Relaxed point defects in SbMg2Cu3O6 (C2/m)

Each is one defect in a periodic cell, named by the atoms that it adds and removes. Nearby atoms may have rearranged, and its site needn't be the most stable one. Unless it was free, the lattice is the bulk crystal's, which may come from another functional.

Sb in place of one Mg atom (Cu24Mg15O48Sb9, charge +2, atomic moments summing to 0.9 μB), loosely relaxed in r2SCAN+rVV10:
96
Lattice="-10.6472 0 0.0274 -5.3236 9.226 0.0137 3.5722 0 -11.4618" pbc="T T T"
O -5.386 0.016 -10.423
O -7.954 1.437 -10.395
O -2.595 1.483 -10.423
O -5.214 3.135 -10.399
O 0.081 3.142 -10.442
O -2.659 4.613 -10.416
O -8.057 4.658 -10.395
O -10.611 6.134 -10.396
O -5.27 6.07 -10.426
O -2.628 7.71 -10.417
O -7.935 7.75 -10.41
O -5.366 9.218 -10.418
Cu -5.314 0 -8.572
Cu -2.649 1.448 -8.581
Cu 0.027 3.172 -8.594
Cu -2.63 4.622 -8.572
Cu -10.643 6.092 -8.55
Cu -5.303 6.061 -8.576
Cu -7.974 7.777 -8.567
Cu -2.653 7.753 -8.571
Cu -5.305 9.221 -8.576
Cu -7.997 1.413 -8.543
Cu -5.266 3.151 -8.545
Cu -7.998 4.665 -8.541
O -2.691 1.482 -6.751
O -0.024 3.137 -6.763
O -5.253 0.003 -6.739
O -8.006 1.483 -6.722
O -5.352 3.128 -6.726
O -7.916 4.615 -6.723
O -2.593 4.616 -6.744
O -10.676 6.102 -6.722
O -5.351 6.091 -6.744
O -8.013 7.746 -6.735
O -2.684 7.745 -6.742
O -5.246 9.225 -6.747
Sb -3.539 0.002 -5.72
Sb 1.784 0 -5.733
Mg -6.201 1.537 -5.697
Mg -0.878 1.537 -5.744
Mg -8.863 3.076 -5.706
Mg -3.539 3.072 -5.72
Sb -6.202 4.615 -5.708
Sb -0.877 4.613 -5.732
Mg -8.863 6.159 -5.706
Mg -3.54 6.152 -5.721
Mg -11.524 7.692 -5.691
Mg -6.203 7.691 -5.723
O -1.826 0.002 -4.702
O -9.721 1.483 -4.691
O -4.389 1.482 -4.691
O -7.055 3.137 -4.679
O -1.727 3.127 -4.715
O -9.811 4.615 -4.69
O -4.486 4.616 -4.698
O -12.376 6.09 -4.671
O -7.051 6.102 -4.691
O -9.713 7.746 -4.679
O -4.395 7.744 -4.7
O -12.479 9.225 -4.667
Cu -1.765 0 -2.869
Cu -9.733 1.415 -2.87
Cu -4.431 1.448 -2.861
Cu -1.81 3.152 -2.895
Cu -4.449 4.622 -2.87
Cu -9.731 4.66 -2.871
Cu -7.082 6.092 -2.864
Cu -4.426 7.753 -2.871
Cu -7.103 3.172 -2.847
Cu -12.425 6.06 -2.838
Cu -9.752 7.779 -2.848
Cu -12.419 9.222 -2.837
O -1.693 0.016 -1.017
O -9.775 1.44 -1.017
O -4.484 1.484 -1.018
O -7.159 3.141 -0.999
O -1.862 3.136 -1.041
O -4.419 4.613 -1.027
O -9.672 4.654 -1.016
O -12.457 6.071 -0.988
O -7.115 6.133 -1.018
O -9.792 7.75 -1.005
O -4.451 7.71 -1.026
O -12.36 9.217 -0.995
Sb -5.324 -0.001 0.01
Mg -7.925 1.502 0.019
Mg -2.726 1.503 0
Sb -10.65 3.075 0.027
Mg -5.325 3.056 0.01
Sb -7.896 4.666 0.018
Sb -2.755 4.666 0.002
Mg -10.649 6.223 0.023
Mg -5.326 6.152 0.01
Mg -13.295 7.699 0.032
Mg -8.004 7.699 0.015
Sb -5.325 9.126 0.01

One interstitial Cu atom (Cu49Mg32O96Sb16, charge +1), loosely relaxed in r2SCAN+rVV10:
193
Lattice="-10.6472 -9.226 0.0274 10.6472 -9.226 -0.0274 -8.8958 0 11.4755" pbc="T T T"
Mg 0.003 -15.374 0.002
Sb -2.664 -13.839 0.015
Mg -2.656 -10.759 0.009
Mg 7.983 -10.762 -0.02
Sb -10.645 -9.227 0.03
Sb 5.325 -9.226 -0.01
Mg -7.986 -7.678 0.026
Mg 2.66 -7.703 -0.001
Mg 7.987 -7.691 -0.018
Mg -0.015 -6.157 0.004
O -0.849 -16.973 1.028
O -3.524 -15.32 1.036
O 1.81 -15.317 1.02
O -0.952 -13.837 1.03
O 4.372 -13.831 1.012
O -3.531 -12.354 1.031
O 1.807 -12.353 1.015
O -0.853 -10.706 1.026
O 4.47 -10.704 1.014
O -8.924 -9.24 1.042
O -3.608 -9.212 1.029
O 1.711 -9.229 1.021
O 7.038 -9.226 1.009
O -6.167 -7.733 1.038
O -0.851 -7.744 1.031
O 4.475 -7.731 1.012
O -3.512 -6.089 1.032
O 1.808 -6.092 1.02
O -0.946 -4.603 1.026
O 4.359 -4.617 1.022
O -3.514 -3.128 1.033
O 1.809 -3.138 1.026
O -0.843 -1.488 1.026
O -6.153 -10.679 1.06
Cu -7.058 -12.172 2.329
Cu 7.091 -9.231 2.844
Cu -0.89 -17.003 2.864
Cu -3.574 -15.302 2.874
Cu -6.088 -14.206 2.895
Cu -0.89 -13.835 2.865
Cu -3.58 -12.379 2.872
Cu 1.767 -12.39 2.853
Cu -0.887 -10.673 2.863
Cu 4.427 -10.679 2.85
Cu -5.937 -10.301 2.924
Cu -8.873 -9.253 2.884
Cu -3.527 -9.203 2.869
Cu 1.765 -9.236 2.858
Cu -0.892 -7.785 2.868
Cu -6.212 -7.706 2.88
Cu 4.443 -7.748 2.853
Cu -8.878 -6.052 2.884
Cu -3.558 -6.054 2.869
Cu 1.771 -6.062 2.865
Cu -6.223 -4.603 2.876
Cu -0.915 -4.602 2.868
Cu -3.565 -3.164 2.871
Cu 1.36 -3.178 2.869
Cu -0.867 -1.477 2.866
O -3.597 -15.324 4.712
O -6.153 -13.887 4.718
O -0.843 -13.84 4.7
O -8.971 -12.359 4.725
O -3.609 -12.36 4.711
O 1.724 -12.358 4.69
O -11.578 -10.715 4.732
O -6.225 -10.668 4.722
O -0.938 -10.706 4.7
O 4.388 -10.707 4.686
O -14.145 -9.227 4.733
O -8.814 -9.231 4.724
O -3.498 -9.224 4.709
O 1.823 -9.224 4.694
O -11.58 -7.747 4.725
O -6.259 -7.733 4.719
O -0.935 -7.745 4.705
O 4.387 -7.74 4.692
O -8.922 -6.095 4.721
O -3.599 -6.094 4.706
O 1.724 -6.091 4.704
O -6.163 -4.609 4.713
O -0.844 -4.62 4.708
O -3.599 -3.131 4.708
Mg -4.448 -16.918 5.738
Mg -1.782 -15.379 5.727
Sb -4.446 -13.845 5.748
Sb 0.871 -13.838 5.717
Mg -7.113 -12.303 5.697
Mg -1.788 -12.3 5.723
Mg 0.873 -10.766 5.718
Sb -1.785 -9.227 5.733
Sb 3.535 -9.227 5.712
Mg -9.774 -7.686 5.746
Mg -4.446 -7.684 5.738
Mg 0.874 -7.692 5.726
Mg -1.793 -6.157 5.732
Mg -7.115 -6.143 5.743
Sb -4.452 -4.61 5.734
Sb 0.864 -4.621 5.743
Mg -7.113 -3.074 5.738
Mg -1.792 -3.076 5.733
Mg -4.45 -1.538 5.733
Mg -7.114 -15.385 5.775
Mg -9.776 -10.764 5.772
Mg -4.442 -10.762 5.766
Sb -12.432 -9.228 5.752
Sb -7.11 -9.214 5.758
O 0.02 -12.357 6.742
O 2.684 -10.71 6.735
O 5.248 -9.227 6.73
O 2.683 -7.75 6.748
O -5.292 -15.329 6.777
O -8.06 -13.827 6.765
O -2.732 -13.838 6.756
O -10.637 -12.363 6.793
O -5.316 -12.363 6.752
O -13.287 -10.706 6.778
O -7.952 -10.716 6.758
O -2.636 -10.71 6.759
O -10.721 -9.224 6.776
O -5.396 -9.21 6.776
O -0.073 -9.229 6.752
O -13.283 -7.745 6.774
O -7.967 -7.738 6.775
O -2.639 -7.747 6.756
O -10.623 -6.093 6.774
O -5.304 -6.093 6.756
O 0.017 -6.104 6.761
O -8.062 -4.609 6.762
O -2.74 -4.616 6.753
O -5.302 -3.131 6.766
Cu -8.002 -17.009 8.615
Cu -5.335 -15.289 8.613
Cu -8 -13.823 8.606
Cu -2.679 -13.831 8.595
Cu -10.675 -12.391 8.63
Cu -5.357 -12.391 8.594
Cu -0.03 -12.388 8.579
Cu -13.322 -10.665 8.613
Cu -7.996 -10.682 8.601
Cu -2.677 -10.674 8.599
Cu -15.982 -9.21 8.62
Cu -10.663 -9.218 8.616
Cu -5.338 -9.215 8.613
Cu -0.017 -9.231 8.592
Cu -13.314 -7.758 8.61
Cu -8.007 -7.775 8.616
Cu -2.675 -7.786 8.594
Cu -10.666 -6.055 8.612
Cu -5.341 -6.071 8.589
Cu -0.021 -6.069 8.602
Cu -8.02 -4.613 8.595
Cu -2.675 -4.623 8.589
Cu -5.342 -3.165 8.606
Cu -8.012 -1.448 8.597
O -5.382 -15.319 10.449
O -7.95 -13.838 10.446
O -5.384 -12.355 10.436
O -8.046 -10.704 10.442
O -2.721 -10.706 10.439
O -5.283 -9.223 10.449
O 0.043 -9.229 10.433
O -2.716 -7.75 10.433
O -5.379 -6.106 10.433
O -7.961 -4.613 10.44
O -10.712 -3.126 10.448
O -8.046 -1.487 10.439
O -8.04 -16.974 10.455
O -10.708 -15.321 10.468
O -13.274 -13.845 10.458
O -10.714 -12.356 10.467
O -13.366 -10.693 10.455
O -15.922 -9.215 10.464
O -10.609 -9.22 10.456
O -13.356 -7.72 10.453
O -8.043 -7.738 10.455
O -10.704 -6.084 10.453
O -13.271 -4.604 10.462
O -5.383 -3.132 10.46
Mg -14.191 -12.296 11.435
Mg -16.891 -10.735 11.435
Mg -3.56 -6.166 11.433
Sb -6.253 -4.642 11.43
Mg -8.916 -3.069 11.443
Sb -6.237 -13.833 11.466
Mg -8.895 -12.298 11.473
Mg -3.577 -12.296 11.459
Mg -6.236 -10.765 11.465
Sb -14.203 -9.196 11.465
Sb -8.895 -9.227 11.474
Mg -11.545 -7.674 11.477
Mg -14.219 -6.131 11.486
Sb -11.56 -4.606 11.479
